Relaxed surfaces of NbAl2 (Cmmm)

Miller indices refer to the conventional cell with roughly a = 12.7 Å, b = 3.9 Å, c = 4.0 Å. A slab's termination, or an adsorbate's site, needn't be the most stable one. Unless it was free, the lattice is the bulk crystal's, which may come from another functional.

A (311) slab (16 Al and 8 Nb atoms), relaxed in RPBE:
24
Lattice="5.6172 0 0 -1.3965 7.597 0 0 0 22.0405" pbc="T T F"
Al -0.059 1.96 7.314
Al 1.305 4.518 7.302
Al 4.126 4.506 7.283
Al 2.699 7.152 7.387
Nb -0.108 6.962 7.681
Nb 2.706 2.098 7.757
Nb 2.737 5.361 9.75
Al 2.793 0.317 9.843
Al 1.332 2.979 9.828
Al 4.17 2.973 9.826
Nb -0.021 0.533 9.922
Al -0.041 5.493 9.917
Nb 0 3.759 12.119
Al 4.241 6.396 12.123
Al 1.427 1.319 12.214
Al 4.264 1.313 12.213
Al 2.803 3.974 12.198
Nb 1.463 6.528 12.291
Nb 2.89 2.194 14.284
Nb 4.308 4.926 14.359
Al 0.038 2.332 14.726
Al 1.501 4.736 14.653
Al 2.894 7.371 14.739
Al 0.073 7.383 14.757

A (311) slab with H added as an adsorbate (32 Al, 1 H and 16 Nb atoms), relaxed in RPBE with the first 24 atoms held:
49
Lattice="4.2207 7.597 0 -7.0136 7.597 0 0 0 22.0405" pbc="T T F"
Al -1.491 4.506 6.033
Al -2.887 12.103 6.033
Al -0.059 1.96 6.064
Al 1.305 4.518 6.052
Al -2.918 7.152 6.137
Al 2.699 7.152 6.137
Al -1.455 9.557 6.064
Al -0.091 12.115 6.052
Nb -5.725 6.962 6.431
Nb -0.108 6.962 6.431
Nb -4.307 9.695 6.507
Nb 1.31 9.695 6.507
Nb -2.88 5.361 8.5
Nb 2.737 5.361 8.5
Al -1.447 2.973 8.576
Al 1.332 2.979 8.578
Al -4.221 7.914 8.593
Al 1.396 7.914 8.593
Al -2.844 10.57 8.576
Al -0.064 10.576 8.578
Nb -0.021 0.533 8.672
Al -0.041 5.493 8.667
Nb -1.417 8.13 8.672
Al -1.438 13.09 8.667
Nb -0.001 3.763 10.866
Al -2.823 3.981 10.946
Al -1.386 6.395 10.871
Nb -1.406 11.353 10.862
Al -4.214 11.568 10.93
Al -2.778 13.987 10.87
Al -5.594 8.921 10.963
Al -2.759 8.914 10.955
Al 0.028 8.92 10.953
Al 2.862 8.915 10.959
Nb -4.169 6.543 11.055
Nb 1.46 6.531 11.059
Nb -4.115 9.803 13.039
Nb 1.477 9.792 13.027
Nb -1.327 4.944 13.121
Nb -2.747 12.524 13.128
Al -4.136 4.736 13.393
Al 1.407 4.797 13.35
Al -1.341 9.922 13.448
Al 0.016 2.351 13.483
Al -5.558 7.405 13.511
Al -2.739 7.379 13.505
Al 0.058 7.397 13.521
Al 2.884 7.393 13.501
H -4.074 11.478 14.15

A (311) slab with H added as an adsorbate (32 Al, 1 H and 16 Nb atoms), relaxed in RPBE with the first 24 atoms held:
49
Lattice="4.2207 7.597 0 -7.0136 7.597 0 0 0 22.0405" pbc="T T F"
Al -1.491 4.506 6.033
Al -2.887 12.103 6.033
Al -0.059 1.96 6.064
Al 1.305 4.518 6.052
Al -2.918 7.152 6.137
Al 2.699 7.152 6.137
Al -1.455 9.557 6.064
Al -0.091 12.115 6.052
Nb -5.725 6.962 6.431
Nb -0.108 6.962 6.431
Nb -4.307 9.695 6.507
Nb 1.31 9.695 6.507
Nb -2.88 5.361 8.5
Nb 2.737 5.361 8.5
Al -1.447 2.973 8.576
Al 1.332 2.979 8.578
Al -4.221 7.914 8.593
Al 1.396 7.914 8.593
Al -2.844 10.57 8.576
Al -0.064 10.576 8.578
Nb -0.021 0.533 8.672
Al -0.041 5.493 8.667
Nb -1.417 8.13 8.672
Al -1.438 13.09 8.667
Nb -0.012 3.768 10.857
Al -2.826 3.982 10.948
Al -1.389 6.399 10.873
Al 0.038 8.918 10.944
Nb -1.403 11.349 10.867
Al -2.782 13.989 10.863
Nb 1.458 6.528 11.041
Al -5.595 8.928 10.961
Al -2.764 8.914 10.952
Al 2.864 8.912 10.955
Al -4.216 11.569 10.955
Nb -4.173 6.543 11.063
Nb 1.488 9.784 13.028
Nb -1.317 4.93 13.11
Nb -4.096 9.789 13.057
Nb -2.725 12.543 13.129
Al -4.123 4.73 13.408
Al 1.466 4.755 13.385
Al -1.306 9.894 13.403
Al 0.042 2.343 13.481
Al -5.542 7.396 13.526
Al -2.723 7.356 13.506
Al 0.078 7.363 13.515
Al 2.893 7.378 13.493
H -2.882 10.863 14.187

A (311) slab with H added as an adsorbate (32 Al, 1 H and 16 Nb atoms), relaxed in RPBE with the first 24 atoms held:
49
Lattice="4.2207 7.597 0 -7.0136 7.597 0 0 0 22.0405" pbc="T T F"
Al -1.491 4.506 6.033
Al -2.887 12.103 6.033
Al -0.059 1.96 6.064
Al 1.305 4.518 6.052
Al -2.918 7.152 6.137
Al 2.699 7.152 6.137
Al -1.455 9.557 6.064
Al -0.091 12.115 6.052
Nb -5.725 6.962 6.431
Nb -0.108 6.962 6.431
Nb -4.307 9.695 6.507
Nb 1.31 9.695 6.507
Nb -2.88 5.361 8.5
Nb 2.737 5.361 8.5
Al -1.447 2.973 8.576
Al 1.332 2.979 8.578
Al -4.221 7.914 8.593
Al 1.396 7.914 8.593
Al -2.844 10.57 8.576
Al -0.064 10.576 8.578
Nb -0.021 0.533 8.672
Al -0.041 5.493 8.667
Nb -1.417 8.13 8.672
Al -1.438 13.09 8.667
Nb -0.006 3.763 10.863
Al -2.809 3.967 10.927
Al -1.387 6.395 10.872
Al -5.583 8.932 10.943
Al 0.03 8.915 10.948
Nb -1.382 11.353 10.882
Al -4.207 11.572 10.94
Al -2.783 13.985 10.874
Nb 1.453 6.533 11.039
Al -2.754 8.915 10.959
Al 2.864 8.91 10.962
Nb -4.172 6.531 11.076
Nb -4.131 9.817 13.024
Nb 1.476 9.79 13.025
Nb -1.329 4.935 13.111
Nb -2.684 12.565 13.161
Al -4.092 4.682 13.348
Al 1.493 4.749 13.397
Al -5.593 7.469 13.435
Al 0.017 2.36 13.478
Al -2.749 7.369 13.485
Al 0.054 7.382 13.501
Al 2.861 7.379 13.504
Al -1.373 9.895 13.461
H -1.258 12.914 14.401
